Relaxed structures from a DFT study of In on Si's site next to a vacancy of Si in Si (Fd-3m)

They can include metastable forms and reference structures, such as a clean host or a free molecule. Learned potentials proposed many of the starting structures, and made any amorphous part.

A periodic cell (InSi254, charge -1, net moment 2 μB), relaxed in HSE06:
255
Lattice="-10.8781 10.8781 10.8781 10.8781 -10.8781 10.8781 10.8781 10.8781 -10.8781" pbc="T T T"
Si 10.882 8.165 -8.159
Si 9.525 6.805 -6.798
Si 10.881 5.44 -5.437
Si 8.151 8.158 -5.446
Si 5.439 16.304 -5.427
Si 9.52 4.08 -4.078
Si 14.955 4.105 -4.053
Si 6.794 6.797 -4.08
Si 12.238 6.801 -4.075
Si 9.508 9.519 -4.088
Si 6.791 12.238 -4.086
Si 4.078 14.948 -4.069
Si 10.881 2.721 -2.718
Si 16.324 2.732 -2.716
Si 8.156 5.438 -2.72
Si 13.601 5.482 -2.676
Si 5.437 8.157 -2.72
Si 10.866 8.158 -2.733
Si 8.149 10.878 -2.729
Si 5.439 13.591 -2.713
Si 2.719 16.307 -2.71
Si 9.525 1.36 -1.353
Si 14.962 1.365 -1.361
Si 6.794 4.078 -1.361
Si 12.238 4.083 -1.358
Si 4.074 6.783 -1.375
Si 9.517 6.797 -1.362
Si 6.798 9.516 -1.36
Si 12.214 9.512 -1.367
Si 4.078 12.232 -1.355
Si 9.504 12.238 -1.371
Si 1.359 14.951 -1.353
Si 10.882 -0.001 0.006
Si 2.714 2.721 -0.005
Si 8.151 2.713 0
Si 13.601 2.724 0.002
Si 5.437 5.439 -0.002
Si 10.866 5.425 0
Si 2.718 8.15 -0.008
Si 8.162 8.159 0.001
Si 5.441 10.876 0.003
Si 2.72 13.593 0.006
Si 0.006 16.324 0
Si 4.081 -1.363 1.361
Si 9.519 -1.363 1.363
Si 14.96 -1.358 1.357
Si 20.397 -1.356 1.357
Si 1.351 1.368 1.359
Si 6.793 1.354 1.361
Si 12.241 1.362 1.362
Si 17.678 1.365 1.355
Si 4.075 4.078 1.357
Si 9.508 4.07 1.361
Si 14.951 4.092 1.365
Si 1.353 6.797 1.355
Si 6.798 6.799 1.358
Si 12.213 6.791 1.353
Si 4.077 9.516 1.357
Si 9.532 9.514 1.356
Si 1.357 12.235 1.362
Si 6.803 12.236 1.364
Si -1.351 14.967 1.361
Si 4.082 14.956 1.363
Si 1.365 17.682 1.361
Si 10.876 -2.725 2.725
Si 2.716 0.003 2.718
Si 8.157 -0.004 2.723
Si 13.594 -0.002 2.722
Si 19.035 0.003 2.716
Si -0.016 2.735 2.715
Si 5.432 2.715 2.719
Si 10.877 2.719 2.722
Si 16.315 2.724 2.716
Si 2.716 5.44 2.716
Si 8.149 5.429 2.719
Si 13.593 5.453 2.724
Si 10.87 8.135 2.726
Si -0.006 8.16 2.716
Si 5.441 8.162 2.718
Si 2.72 10.881 2.722
Si 8.17 10.873 2.715
Si 0 13.598 2.722
Si 5.444 13.599 2.725
Si -2.71 16.326 2.719
Si 2.722 16.318 2.723
Si 4.084 -4.081 4.085
Si 1.362 -1.358 4.082
Si 6.8 -1.365 4.085
Si 12.229 -1.361 4.088
Si 17.672 -1.359 4.073
Si -1.361 1.361 4.078
Si 4.077 1.356 4.082
Si 9.517 1.358 4.081
Si 14.955 1.362 4.076
Si 1.357 4.08 4.078
Si 6.791 4.072 4.08
Si 12.238 4.083 4.079
Si -1.364 6.801 4.079
Si 4.078 6.803 4.073
Si 9.504 6.787 4.08
Si -4.073 9.511 4.103
Si 1.357 9.52 4.076
Si 6.803 9.522 4.078
Si -1.365 12.237 4.079
Si 4.08 12.246 4.088
Si -4.068 14.971 4.08
Si 1.361 14.958 4.081
Si 2.723 -2.718 5.444
Si 13.592 -2.725 5.441
Si -0.001 0.002 5.439
Si 5.436 -0.004 5.444
Si 16.31 -0.001 5.435
Si -2.722 2.721 5.435
Si 2.717 2.72 5.439
Si 8.157 2.715 5.441
Si 13.595 2.719 5.44
Si -0.002 5.44 5.435
Si 5.439 5.446 5.432
Si 10.875 5.438 5.441
Si 13.59 8.135 5.447
Si 2.72 8.165 5.435
Si 8.162 8.159 5.437
Si -5.416 10.885 5.447
Si 0 10.88 5.439
Si 5.444 10.883 5.441
Si -2.719 13.6 5.441
Si 5.446 -5.436 5.451
Si 8.154 -2.727 5.451
Si 10.862 -0.004 5.454
Si -2.707 8.158 5.451
Si 2.723 13.613 5.454
Si 6.784 -4.065 6.826
Si 12.23 -4.091 6.795
Si 4.073 -1.355 6.812
Si 9.492 -1.358 6.825
Si 14.953 -1.363 6.798
Si 1.36 1.359 6.803
Si 6.796 1.359 6.803
Si 12.235 1.358 6.799
Si -1.361 4.08 6.797
Si 4.078 4.089 6.79
Si 9.517 4.077 6.8
Si -4.078 6.797 6.8
Si 1.359 6.805 6.792
Si 6.8 6.803 6.798
Si 12.237 6.787 6.812
Si -1.351 9.519 6.809
Si 4.082 9.522 6.798
Si 9.561 9.522 6.756
Si -4.069 12.238 6.812
Si 1.361 12.24 6.799
Si 6.81 12.245 6.795
Si 13.599 -5.465 8.133
Si 5.439 2.731 8.145
Si 2.719 5.448 8.149
Si 8.184 10.876 8.133
Si 8.156 -5.437 8.161
Si 5.42 -2.701 8.199
Si 10.865 -2.727 8.163
Si 2.715 0.004 8.173
Si 8.115 -0.004 8.202
Si 13.594 -0.004 8.16
Si -0.003 2.722 8.158
Si 10.876 2.715 8.16
Si -2.72 5.438 8.161
Si 8.159 5.441 8.158
Si -5.44 8.159 8.155
Si 0.006 8.158 8.166
Si 5.44 8.16 8.159
Si 10.879 8.159 8.155
Si -2.71 10.878 8.168
Si 2.722 10.881 8.16
Si -5.441 13.596 8.155
Si 6.784 -6.772 9.533
Si 12.23 -6.803 9.506
Si 9.491 -4.065 9.533
Si 12.232 -1.365 9.517
Si 4.085 1.383 9.511
Si 9.514 1.359 9.521
Si -4.078 4.078 9.523
Si 1.359 4.093 9.507
Si 6.8 4.08 9.516
Si -6.797 6.799 9.519
Si -1.359 6.797 9.523
Si 4.081 6.799 9.518
Si 9.519 6.803 9.517
Si -4.08 9.516 9.519
Si 1.365 9.519 9.523
Si 6.813 9.523 9.503
Si -6.804 12.236 9.514
Si 4.039 -3.996 9.602
Si 6.715 -1.32 9.602
Si 10.876 -10.873 10.873
Si 8.154 -8.147 10.871
Si 5.42 -5.399 10.897
Si 10.865 -5.436 10.871
Si 8.118 -2.701 10.897
Si -0.008 0.007 10.855
Si 10.873 -0.004 10.88
Si -2.716 2.717 10.879
Si 2.712 2.727 10.854
Si 8.171 2.731 10.878
Si -5.438 5.439 10.88
Si 0.001 5.435 10.879
Si 5.438 5.435 10.879
Si -8.157 8.162 10.876
Si -2.72 8.157 10.88
Si 2.721 8.156 10.882
Si 8.158 8.16 10.877
Si -5.443 10.876 10.876
Si 5.447 10.879 10.87
Si 2.668 -2.616 10.982
Si 5.334 0.051 10.982
Si 9.492 -6.773 12.24
Si 9.505 -1.355 12.243
Si 1.463 1.256 12.187
Si 6.805 1.383 12.231
Si -1.317 4.036 12.242
Si 4.083 4.065 12.234
Si -4.065 6.784 12.242
Si 1.361 6.794 12.242
Si 6.798 6.799 12.236
Si 6.715 -3.996 12.278
In 3.399 -0.68 12.918
Si 8.115 -5.396 13.594
Si 5.334 -2.616 13.649
Si 8.144 0.004 13.602
Si 0.083 2.636 13.558
Si 5.462 2.727 13.605
Si -2.694 5.413 13.596
Si 2.724 5.426 13.593
Si -5.432 8.15 13.599
Si 5.435 8.156 13.596
Si 1.463 -1.411 14.854
Si -1.321 1.341 14.939
Si 4.13 1.256 14.854
Si 1.378 4.039 14.939
Si 6.796 -6.795 14.957
Si 4.085 -4.087 14.981
Si -4.068 4.076 14.965
Si -1.357 6.787 14.965
Si 4.075 6.794 14.956
Si 0.083 -0.04 16.234
Si 2.759 2.636 16.234
Si -2.693 2.705 16.303
Si 0.013 5.412 16.303
Si 5.438 5.435 16.315
Si 1.378 1.341 17.637
Si 4.075 4.036 17.634
Si 4.083 -1.364 17.663
Si -1.358 4.077 17.675
Si 2.724 -0.005 19.025
Si 0.013 2.705 19.01
Si 1.361 -1.356 20.392
Si -1.357 1.367 20.385

A periodic cell (InSi254, net moment 1 μB), relaxed in DD-r2SCAN (8.5% exact exchange):
255
Lattice="-10.8755 10.8755 10.8755 10.8755 -10.8755 10.8755 10.8755 10.8755 -10.8755" pbc="T T T"
Si 9.525 9.512 -9.506
Si 8.157 10.874 -8.156
Si 10.859 8.139 -8.13
Si 9.496 6.79 -6.779
Si 6.794 9.518 -6.795
Si 12.206 9.501 -6.783
Si 6.794 14.954 -6.797
Si 10.87 5.433 -5.431
Si 16.316 5.427 -5.424
Si 13.586 8.148 -5.433
Si 8.144 8.157 -5.426
Si 5.434 10.878 -5.436
Si 10.864 10.879 -5.424
Si 9.513 4.076 -4.073
Si 14.95 4.07 -4.069
Si 6.788 6.797 -4.07
Si 12.229 6.792 -4.072
Si 9.507 9.513 -4.07
Si 6.793 12.237 -4.077
Si 4.077 14.997 -4.038
Si 5.445 2.738 -2.737
Si 10.875 2.718 -2.715
Si 16.315 2.713 -2.713
Si 8.155 5.438 -2.715
Si 13.592 5.435 -2.713
Si 5.43 8.158 -2.714
Si 10.873 8.155 -2.713
Si 8.15 10.878 -2.713
Si 5.433 13.599 -2.715
Si 2.74 16.394 -2.642
Si 9.515 1.359 -1.358
Si 14.952 1.356 -1.355
Si 20.388 1.361 -1.363
Si 1.36 4.077 -1.36
Si 6.796 4.078 -1.358
Si 12.233 4.076 -1.355
Si 4.074 6.796 -1.356
Si 9.514 6.796 -1.355
Si 6.793 9.515 -1.355
Si 4.073 12.238 -1.357
Si 6.798 14.951 -1.363
Si 1.372 14.989 -1.338
Si 0.002 0.006 0.007
Si 10.872 -0.002 0.003
Si 16.314 -0.002 0.001
Si 2.723 2.71 -0.01
Si 8.118 2.681 0.001
Si 13.591 2.717 0.004
Si 0.001 5.439 -0.003
Si 5.435 5.435 0.003
Si 10.861 5.424 0.004
Si 16.311 5.438 0.003
Si 2.714 8.158 -0.002
Si 8.154 8.154 0.004
Si 13.591 8.154 0.003
Si 5.435 10.877 0.001
Si 10.875 10.874 0.003
Si 2.722 13.603 0.004
Si 0.075 16.389 0.041
Si 6.72 1.283 1.319
Si 14.952 -1.356 1.362
Si 1.353 1.357 1.352
Si 12.23 1.36 1.364
Si 17.671 1.358 1.363
Si 4.074 4.069 1.356
Si 9.492 4.055 1.358
Si 14.951 4.078 1.362
Si 1.361 6.796 1.359
Si 6.797 6.792 1.364
Si 12.226 6.789 1.36
Si -1.358 9.518 1.356
Si 4.082 9.514 1.362
Si 9.515 9.514 1.362
Si 1.361 12.238 1.357
Si 6.795 12.234 1.363
Si -1.323 14.991 1.359
Si 4.073 14.963 1.37
Si 1.453 17.766 1.413
Si 2.664 -0.103 2.647
Si 10.872 -2.715 2.717
Si 16.314 -2.716 2.716
Si 8.121 -0.013 2.698
Si 13.592 0.009 2.728
Si -0.002 2.722 2.723
Si 5.424 2.684 2.698
Si 10.863 2.714 2.724
Si 16.31 2.719 2.722
Si -2.721 5.438 2.72
Si 2.723 5.435 2.717
Si 8.152 5.426 2.724
Si 13.589 5.435 2.722
Si 0.003 8.158 2.715
Si 5.446 8.155 2.728
Si 10.872 8.151 2.722
Si 2.721 10.877 2.716
Si 8.156 10.873 2.722
Si -0.001 13.595 2.718
Si 5.436 13.596 2.72
Si -2.719 16.313 2.718
Si 2.7 16.297 2.747
Si 6.716 -1.382 4.002
Si 4.056 1.279 4.002
Si 9.511 -4.074 4.075
Si 14.952 -4.071 4.074
Si 12.23 -1.354 4.08
Si 9.491 1.348 4.066
Si -1.36 1.358 4.079
Si 14.949 1.375 4.095
Si 1.363 4.074 4.075
Si 6.785 4.054 4.066
Si 12.227 4.08 4.087
Si -1.354 6.795 4.073
Si 4.083 6.792 4.08
Si 9.518 6.79 4.087
Si 14.95 6.798 4.078
Si 1.366 9.515 4.074
Si 6.813 9.512 4.095
Si 12.235 9.513 4.078
Si -1.359 12.234 4.075
Si 4.079 12.233 4.081
Si 9.515 12.233 4.079
Si 1.351 14.934 4.097
Si 4.063 17.644 4.093
Si 10.873 -5.434 5.437
Si 16.313 -5.429 5.43
Si 8.113 -2.718 5.398
Si 13.591 -2.715 5.437
Si 5.422 -0.015 5.415
Si 10.864 0.007 5.434
Si -2.721 2.72 5.439
Si 2.719 2.676 5.398
Si 8.154 2.717 5.436
Si -5.44 5.441 5.44
Si 0.003 5.435 5.437
Si 5.445 5.427 5.434
Si -2.711 8.159 5.43
Si 2.722 8.154 5.437
Si -5.433 10.881 5.432
Si 0.008 10.876 5.43
Si 5.44 10.872 5.44
Si -2.717 13.597 5.433
Si 2.719 13.582 5.45
Si 13.592 2.746 5.464
Si 10.884 5.447 5.457
Si 8.183 8.155 5.464
Si 9.514 -6.795 6.796
Si 14.953 -6.785 6.786
Si 6.793 -4.076 6.796
Si 12.231 -4.075 6.796
Si 4.073 -1.365 6.794
Si 9.489 -1.358 6.771
Si 14.95 -1.357 6.799
Si 1.361 1.356 6.796
Si 6.788 1.35 6.779
Si 12.227 1.371 6.802
Si -1.358 4.077 6.796
Si 4.079 4.051 6.771
Si 9.517 4.08 6.8
Si -4.068 6.794 6.784
Si 1.362 6.794 6.796
Si 6.808 6.79 6.802
Si 12.249 6.812 6.821
Si -6.79 9.525 6.793
Si -1.348 9.515 6.786
Si 4.08 9.512 6.799
Si 9.558 9.515 6.838
Si -4.074 12.24 6.791
Si 1.358 12.226 6.806
Si 6.799 12.231 6.799
Si 10.859 -2.715 8.141
Si 8.154 0.007 8.149
Si 5.444 2.717 8.149
Si 2.722 5.422 8.14
Si -5.41 8.172 8.143
Si -8.143 10.904 8.142
Si -2.7 10.883 8.139
Si 10.876 -8.156 8.157
Si 8.156 -5.436 8.157
Si 13.592 -5.436 8.155
Si 5.436 -2.716 8.158
Si 2.721 -0.001 8.158
Si 13.588 0.005 8.155
Si 0.002 2.719 8.156
Si 10.886 2.743 8.169
Si -2.719 5.439 8.157
Si 8.18 5.449 8.169
Si 0.001 8.155 8.155
Si 5.442 8.151 8.155
Si 10.956 8.179 8.233
Si 2.72 10.869 8.162
Si 8.161 10.871 8.16
Si 6.796 -6.796 9.516
Si 4.078 -4.078 9.517
Si 9.515 -4.076 9.514
Si 1.36 -1.359 9.517
Si 6.799 -1.354 9.514
Si 12.225 -1.358 9.508
Si -1.359 1.359 9.516
Si 4.083 1.362 9.514
Si 9.52 1.371 9.512
Si 1.361 4.078 9.514
Si 6.808 4.083 9.512
Si -1.362 6.799 9.516
Si 4.079 6.788 9.508
Si 9.551 6.81 9.538
Si -4.064 9.534 9.49
Si 1.357 9.513 9.52
Si 6.8 9.512 9.519
Si -6.78 12.251 9.489
Si -6.744 6.901 9.588
Si -9.413 9.57 9.588
Si -5.533 10.782 10.823
Si 8.155 -8.156 10.879
Si 8.156 -2.716 10.874
Si 5.445 0.008 10.875
Si 10.874 0.005 10.871
Si -2.719 2.718 10.879
Si 2.721 2.719 10.874
Si 8.18 2.742 10.878
Si -5.432 5.44 10.883
Si 0 5.439 10.873
Si 5.442 5.437 10.871
Si -2.729 8.161 10.866
Si 2.72 8.153 10.874
Si 8.165 8.16 10.88
In -7.478 8.836 11.556
Si 9.515 -6.796 12.232
Si 6.797 -4.077 12.233
Si 4.08 -1.357 12.233
Si 1.36 1.36 12.233
Si 6.81 1.373 12.232
Si -1.359 4.078 12.232
Si 4.08 4.081 12.232
Si -4.081 6.791 12.229
Si 1.357 6.799 12.234
Si 6.8 6.799 12.233
Si -1.369 9.513 12.231
Si -5.543 8.102 13.523
Si 5.436 -2.719 13.594
Si 2.718 -0.001 13.594
Si 8.158 0.001 13.591
Si 0 2.718 13.595
Si 5.439 2.721 13.591
Si -2.717 5.436 13.598
Si 2.72 5.441 13.59
Si 6.799 -1.358 14.949
Si 4.079 1.362 14.949
Si 1.356 4.085 14.948
Si -4.08 4.078 14.955
Si 6.796 4.079 14.95
Si 2.723 -2.714 16.317
Si 0.003 -0.002 16.315
Si -2.719 2.717 16.315
Si 2.721 2.727 16.305
Si 1.355 1.37 17.659

A periodic cell (InSi254, charge -1, net moment 2 μB), relaxed in DD-r2SCAN (8.5% exact exchange):
255
Lattice="-10.8755 10.8755 10.8755 10.8755 -10.8755 10.8755 10.8755 10.8755 -10.8755" pbc="T T T"
Si 10.879 8.163 -8.157
Si 9.522 6.804 -6.797
Si 10.878 5.439 -5.436
Si 8.149 8.157 -5.444
Si 5.437 16.3 -5.425
Si 9.517 4.079 -4.077
Si 14.951 4.104 -4.052
Si 6.792 6.796 -4.079
Si 12.235 6.799 -4.074
Si 9.505 9.517 -4.087
Si 6.789 12.235 -4.085
Si 4.077 14.944 -4.068
Si 10.878 2.721 -2.717
Si 16.32 2.731 -2.715
Si 8.154 5.437 -2.719
Si 13.597 5.48 -2.676
Si 5.435 8.155 -2.719
Si 10.862 8.156 -2.732
Si 8.146 10.875 -2.729
Si 5.437 13.588 -2.712
Si 2.718 16.303 -2.709
Si 9.522 1.36 -1.352
Si 14.958 1.365 -1.36
Si 6.792 4.077 -1.361
Si 12.235 4.082 -1.357
Si 4.073 6.783 -1.374
Si 9.514 6.795 -1.361
Si 6.796 9.514 -1.359
Si 12.209 9.509 -1.367
Si 4.076 12.229 -1.354
Si 9.501 12.236 -1.371
Si 1.358 14.947 -1.352
Si 10.879 -0.001 0.007
Si 2.713 2.721 -0.005
Si 8.149 2.712 0
Si 13.597 2.724 0.002
Si 5.435 5.438 -0.001
Si 10.862 5.424 0
Si 2.717 8.149 -0.007
Si 8.159 8.157 0.001
Si 5.439 10.874 0.004
Si 2.719 13.59 0.006
Si 0.006 16.32 0
Si 4.08 -1.362 1.361
Si 9.516 -1.362 1.363
Si 14.955 -1.358 1.357
Si 20.392 -1.356 1.357
Si 1.35 1.368 1.359
Si 6.791 1.354 1.361
Si 12.237 1.362 1.362
Si 17.673 1.365 1.355
Si 4.074 4.077 1.357
Si 9.505 4.069 1.36
Si 14.947 4.091 1.365
Si 1.353 6.796 1.355
Si 6.796 6.797 1.358
Si 12.209 6.789 1.353
Si 4.076 9.514 1.357
Si 9.528 9.512 1.356
Si 1.356 12.232 1.362
Si 6.801 12.233 1.364
Si -1.351 14.964 1.36
Si 4.08 14.953 1.363
Si 1.364 17.678 1.361
Si 10.873 -2.724 2.725
Si 2.715 0.003 2.718
Si 8.154 -0.003 2.722
Si 13.591 -0.001 2.722
Si 19.03 0.003 2.716
Si -0.016 2.734 2.715
Si 5.43 2.714 2.718
Si 10.874 2.719 2.722
Si 16.31 2.724 2.715
Si 2.715 5.439 2.716
Si 8.146 5.428 2.719
Si 13.589 5.452 2.724
Si 10.867 8.133 2.726
Si -0.006 8.159 2.715
Si 5.439 8.16 2.717
Si 2.719 10.879 2.722
Si 8.168 10.871 2.714
Si -0.001 13.595 2.722
Si 5.442 13.596 2.725
Si -2.71 16.323 2.719
Si 2.721 16.315 2.722
Si 4.082 -4.079 4.084
Si 1.362 -1.357 4.081
Si 6.798 -1.364 4.084
Si 12.226 -1.36 4.087
Si 17.667 -1.358 4.073
Si -1.361 1.361 4.077
Si 4.075 1.356 4.081
Si 9.515 1.358 4.081
Si 14.951 1.362 4.075
Si 1.357 4.079 4.077
Si 6.789 4.072 4.079
Si 12.234 4.082 4.078
Si -1.364 6.799 4.078
Si 4.076 6.802 4.073
Si 9.502 6.786 4.079
Si -4.071 9.51 4.103
Si 1.356 9.518 4.075
Si 6.801 9.52 4.077
Si -1.364 12.235 4.078
Si 4.079 12.243 4.087
Si -4.068 14.968 4.079
Si 1.36 14.954 4.081
Si 2.722 -2.717 5.443
Si 13.588 -2.724 5.44
Si -0.001 0.003 5.438
Si 5.435 -0.004 5.443
Si 16.306 -0.001 5.434
Si -2.721 2.721 5.434
Si 2.715 2.719 5.438
Si 8.154 2.715 5.44
Si 13.591 2.718 5.438
Si -0.003 5.439 5.434
Si 5.437 5.445 5.431
Si 10.872 5.437 5.441
Si 13.587 8.133 5.446
Si -2.706 8.156 5.45
Si 2.719 8.163 5.434
Si 8.159 8.158 5.436
Si -5.415 10.883 5.446
Si -0.001 10.878 5.439
Si 5.442 10.881 5.44
Si -2.719 13.597 5.44
Si 5.444 -5.434 5.45
Si 8.152 -2.726 5.45
Si 10.859 -0.004 5.453
Si 2.722 13.61 5.453
Si 6.782 -4.064 6.825
Si 12.226 -4.09 6.794
Si 4.072 -1.354 6.81
Si 9.489 -1.357 6.823
Si 14.949 -1.362 6.796
Si 1.359 1.359 6.802
Si 6.794 1.359 6.801
Si 12.232 1.358 6.798
Si -1.361 4.079 6.795
Si 4.077 4.089 6.788
Si 9.514 4.076 6.798
Si -4.077 6.795 6.798
Si 1.358 6.804 6.791
Si 6.798 6.801 6.796
Si 12.233 6.786 6.811
Si -1.351 9.517 6.808
Si 4.08 9.52 6.796
Si 9.557 9.52 6.756
Si -4.068 12.236 6.811
Si 1.36 12.237 6.798
Si 6.808 12.243 6.794
Si 13.595 -5.463 8.132
Si 5.437 2.731 8.143
Si 2.718 5.447 8.147
Si 8.181 10.874 8.132
Si 8.153 -5.435 8.16
Si 5.418 -2.699 8.197
Si 10.862 -2.726 8.161
Si 2.713 0.005 8.171
Si 8.113 -0.003 8.199
Si 13.59 -0.003 8.158
Si -0.003 2.721 8.156
Si 10.873 2.715 8.159
Si -2.719 5.437 8.159
Si 8.156 5.44 8.156
Si -5.439 8.157 8.153
Si 0.006 8.157 8.164
Si 5.438 8.159 8.157
Si 10.876 8.158 8.154
Si -2.71 10.875 8.166
Si 2.721 10.879 8.158
Si -5.44 13.593 8.154
Si 6.782 -6.77 9.531
Si 12.226 -6.801 9.505
Si 9.488 -4.064 9.531
Si 12.228 -1.364 9.515
Si 4.084 1.384 9.509
Si 9.511 1.359 9.518
Si -4.078 4.077 9.52
Si 1.358 4.092 9.505
Si 6.798 4.079 9.514
Si -6.796 6.797 9.517
Si -1.359 6.796 9.52
Si 4.079 6.798 9.516
Si 9.516 6.801 9.515
Si -4.079 9.514 9.517
Si 1.364 9.517 9.521
Si 6.811 9.521 9.502
Si -6.802 12.233 9.512
Si 4.037 -3.995 9.6
Si 6.713 -1.319 9.6
Si 10.873 -10.87 10.87
Si 8.152 -8.144 10.869
Si 5.418 -5.397 10.895
Si 10.862 -5.434 10.869
Si 8.115 -2.7 10.895
Si -0.009 0.007 10.852
Si 10.87 -0.004 10.878
Si -2.716 2.717 10.877
Si 2.711 2.727 10.852
Si 8.17 2.731 10.875
Si -5.437 5.438 10.878
Si 0.001 5.434 10.877
Si 5.436 5.434 10.877
Si -8.156 8.16 10.874
Si -2.72 8.155 10.878
Si 2.72 8.155 10.879
Si 8.156 8.159 10.874
Si -5.442 10.874 10.874
Si 5.444 10.877 10.868
Si 2.663 -2.617 10.978
Si 5.334 0.054 10.978
Si 9.489 -6.771 12.237
Si 9.503 -1.354 12.241
Si 1.461 1.257 12.182
Si 6.804 1.384 12.228
Si -1.319 4.037 12.239
Si 4.081 4.065 12.231
Si -4.065 6.783 12.24
Si 1.36 6.793 12.239
Si 6.796 6.798 12.233
Si 6.713 -3.995 12.276
In 3.398 -0.682 12.913
Si 8.113 -5.395 13.591
Si 5.334 -2.616 13.649
Si 8.142 0.005 13.599
Si 0.082 2.636 13.555
Si 5.46 2.727 13.602
Si -2.695 5.413 13.593
Si 2.723 5.426 13.59
Si -5.431 8.149 13.596
Si 5.433 8.155 13.593
Si 1.461 -1.412 14.852
Si -1.321 1.341 14.935
Si 4.13 1.257 14.852
Si 1.377 4.039 14.936
Si 6.794 -6.793 14.953
Si 4.084 -4.086 14.979
Si -4.067 4.075 14.962
Si -1.357 6.785 14.962
Si 4.073 6.793 14.952
Si 0.082 -0.04 16.231
Si 2.758 2.636 16.231
Si -2.693 2.705 16.3
Si 0.013 5.411 16.3
Si 5.436 5.434 16.312
Si 1.377 1.341 17.633
Si 4.073 4.037 17.631
Si 4.081 -1.364 17.66
Si -1.358 4.076 17.671
Si 2.723 -0.005 19.02
Si 0.013 2.705 19.006
Si 1.36 -1.355 20.387
Si -1.357 1.367 20.38
